Relaxed structures: Fm-3m Na2Te(111) on Fm-3m ThO2(111)

4 cells of Na2Te(111) on 7 of ThO2(111), with [1-10] along [2-31]; the film is strained by +2.4% and +2.4% in the plane and −1.3% along its normal. The learned potential PET-MAD placed the film on the substrate, for up to three pairs of terminations. DFT then relaxed up to 6 Å on each side of the interface, with the rest of the substrate held and the rest of the film rigid, and the same atoms of each slab alone.

The interface (40 Na, 84 O, 20 Te and 42 Th atoms), relaxed in r2SCAN+rVV10:
186
Lattice="-1.9762 10.2688 0 -7.9049 -6.8458 0 0 0 51.2" pbc="T T F"
O -5.933 -3.422 6.642
O -7.909 0.001 6.642
O -3.957 0.001 6.642
O -0.005 0.001 6.642
O -5.933 3.424 6.642
O -1.981 3.424 6.642
O -3.957 6.847 6.642
Th -7.908 -2.283 7.378
Th -3.955 -2.283 7.378
Th -5.931 1.14 7.378
Th -1.979 1.14 7.378
Th -7.908 4.563 7.378
Th -3.955 4.563 7.378
Th -1.979 7.986 7.378
O -7.906 -4.561 8.219
O -5.93 -1.138 8.219
O -1.977 -1.138 8.219
O -7.906 2.284 8.219
O -3.954 2.284 8.219
O -5.93 5.707 8.219
O -1.977 5.707 8.219
O -7.905 -2.282 9.729
O -3.952 -2.282 9.729
O -5.928 1.141 9.729
O -1.976 1.14 9.729
O -7.905 4.563 9.729
O -3.952 4.563 9.729
O -1.976 7.986 9.729
Th -7.907 -4.564 10.547
Th -5.931 -1.141 10.547
Th -1.978 -1.141 10.547
Th -7.907 2.282 10.547
Th -3.955 2.282 10.547
Th -5.931 5.705 10.547
Th -1.978 5.705 10.547
O -5.929 -3.423 11.364
O -7.905 0 11.364
O -3.952 0 11.364
O 0 0 11.364
O -5.929 3.423 11.364
O -1.976 3.423 11.364
O -3.952 6.846 11.364
O -7.905 -4.564 12.977
O -5.929 -1.141 12.977
O -1.976 -1.141 12.977
O -7.905 2.282 12.977
O -3.952 2.282 12.977
O -5.929 5.705 12.977
O -1.976 5.705 12.977
Th -5.929 -3.423 13.784
Th -7.905 0 13.784
Th -3.952 0 13.784
Th 0 0 13.784
Th -5.929 3.423 13.784
Th -1.976 3.423 13.784
Th -3.952 6.846 13.784
O -7.905 -2.282 14.591
O -3.952 -2.282 14.591
O -5.929 1.141 14.591
O -1.976 1.141 14.591
O -7.905 4.564 14.591
O -3.952 4.564 14.591
O -1.976 7.987 14.591
O -5.929 -3.423 16.204
O -7.905 0 16.204
O -3.952 0 16.204
O 0 0 16.204
O -5.929 3.423 16.204
O -1.976 3.423 16.204
O -3.952 6.846 16.204
Th -7.905 -2.282 17.011
Th -3.952 -2.282 17.011
Th -5.929 1.141 17.011
Th -1.976 1.141 17.011
Th -7.905 4.564 17.011
Th -3.952 4.564 17.011
Th -1.976 7.987 17.011
O -7.905 -4.564 17.818
O -5.929 -1.141 17.818
O -1.976 -1.141 17.818
O -7.905 2.282 17.818
O -3.952 2.282 17.818
O -5.929 5.705 17.818
O -1.976 5.705 17.818
O -7.91 -2.284 19.432
O -3.95 -2.28 19.433
O -5.924 1.138 19.432
O -1.976 1.141 19.438
O -7.907 4.565 19.433
O -3.952 4.561 19.433
O -1.976 7.992 19.432
Th -7.902 -4.561 20.23
Th -1.975 -1.145 20.23
Th -3.956 2.283 20.23
Th -5.928 5.705 20.236
Th -5.945 -1.137 20.251
Th -7.9 2.265 20.251
Th -1.964 5.717 20.252
O -5.939 -3.412 21.056
O -7.904 -0.001 21.064
O -3.958 -0.018 21.069
O -9.862 3.426 21.069
O -5.933 3.409 21.055
O -1.988 3.438 21.07
O -3.937 6.849 21.056
O -7.915 -4.54 22.599
O -5.991 -1.135 22.645
O -1.951 -1.145 22.599
O -7.878 2.223 22.644
O -3.967 2.263 22.598
O -5.928 5.705 22.567
O -1.938 5.756 22.646
Th -7.89 -6.807 23.416
Th -5.942 -3.437 23.416
Th -3.925 -0.032 23.417
Th -5.91 3.418 23.414
Th -2.017 3.416 23.419
Th -3.957 6.865 23.416
Th -7.904 0 23.539
O -3.986 -2.332 24.076
O -1.976 1.141 24.125
O -7.845 4.557 24.071
O -3.98 4.62 24.077
O -7.981 -2.334 24.297
O -5.843 1.1 24.297
O -1.978 8.079 24.297
Na -8.582 -2.762 26.553
Na -5.15 0.783 26.552
Na -2.027 8.825 26.552
Na -5.904 5.705 26.7
Te -6.902 -5.194 27.371
Te -2.994 -1.672 27.371
Te -3.872 3.446 27.373
Te -7.886 0.001 27.49
Na -1.954 1.141 28.352
Na -5.875 -2.262 28.473
Na -6.929 2.873 28.475
Na -2.943 6.239 28.475
Na -6.921 -5.131 30.514
Na -2.928 -1.686 30.513
Na -3.916 3.401 30.515
Na -7.882 0.002 30.59
Te -5.906 -2.279 31.552
Te -1.953 1.143 31.552
Te -6.894 2.855 31.552
Te -2.941 6.278 31.552
Na -4.918 0.574 32.558
Na -0.966 3.997 32.558
Na -5.906 5.708 32.558
Na -1.954 9.131 32.558
Na -5.904 -2.279 34.663
Na -1.952 1.144 34.663
Na -6.892 2.856 34.663
Na -2.94 6.279 34.663
Te -4.918 0.573 35.668
Te -0.965 3.996 35.668
Te -5.906 5.707 35.668
Te -1.953 9.13 35.668
Na -6.894 -5.131 36.674
Na -2.942 -1.708 36.674
Na -7.883 0.003 36.674
Na -3.93 3.426 36.674
Na -4.916 0.574 38.779
Na -0.964 3.997 38.779
Na -5.904 5.708 38.779
Na -1.952 9.131 38.779
Te -6.894 -5.132 39.784
Te -2.941 -1.709 39.784
Te -7.882 0.003 39.784
Te -3.929 3.425 39.784
Na -5.909 -2.282 40.791
Na -1.957 1.141 40.791
Na -6.897 2.853 40.791
Na -2.945 6.276 40.791
Na -6.891 -5.128 42.877
Na -2.938 -1.705 42.877
Na -7.879 0.007 42.877
Na -3.926 3.43 42.877
Te -5.905 -2.277 43.927
Te -1.952 1.146 43.927
Te -6.893 2.857 43.927
Te -2.94 6.28 43.927
Na -4.92 0.577 44.694
Na -0.967 4 44.694
Na -5.908 5.712 44.694
Na -1.955 9.134 44.694

The strained slab of Fm-3m Na2Te(111) alone (40 Na and 20 Te atoms), relaxed in r2SCAN+rVV10:
60
Lattice="-1.9762 10.2688 0 -7.9049 -6.8458 0 0 0 32" pbc="T T F"
Na -4.912 0.575 6.974
Na -0.96 3.998 6.974
Na -5.9 5.71 6.974
Na -1.948 9.133 6.974
Te -6.887 -5.129 7.742
Te -2.934 -1.707 7.742
Te -7.875 0.005 7.742
Te -3.922 3.428 7.742
Na -5.9 -2.279 8.789
Na -1.948 1.144 8.789
Na -6.888 2.855 8.789
Na -2.936 6.278 8.789
Na -6.89 -5.13 10.878
Na -2.938 -1.707 10.878
Na -7.878 0.005 10.878
Na -3.926 3.428 10.878
Te -5.902 -2.276 11.884
Te -1.95 1.147 11.884
Te -6.89 2.858 11.884
Te -2.938 6.281 11.884
Na -4.915 0.577 12.89
Na -0.963 4 12.89
Na -5.903 5.712 12.89
Na -1.951 9.135 12.89
Na -5.901 -2.275 14.995
Na -1.948 1.148 14.995
Na -6.889 2.859 14.995
Na -2.936 6.282 14.995
Te -4.914 0.576 16
Te -0.962 3.999 16
Te -5.902 5.711 16
Te -1.95 9.134 16
Na -6.891 -5.128 17.006
Na -2.939 -1.705 17.006
Na -7.879 0.007 17.006
Na -3.927 3.43 17.006
Na -4.913 0.577 19.111
Na -0.96 4 19.111
Na -5.901 5.712 19.111
Na -1.948 9.135 19.111
Te -6.89 -5.128 20.116
Te -2.938 -1.706 20.116
Te -7.879 0.006 20.116
Te -3.926 3.429 20.116
Na -5.906 -2.278 21.123
Na -1.953 1.145 21.123
Na -6.894 2.856 21.123
Na -2.942 6.279 21.123
Na -6.887 -5.124 23.209
Na -2.935 -1.701 23.209
Na -7.875 0.01 23.209
Na -3.923 3.433 23.209
Te -5.901 -2.274 24.259
Te -1.949 1.149 24.259
Te -6.889 2.861 24.259
Te -2.937 6.284 24.259
Na -4.916 0.581 25.026
Na -0.964 4.003 25.026
Na -5.904 5.715 25.026
Na -1.952 9.138 25.026
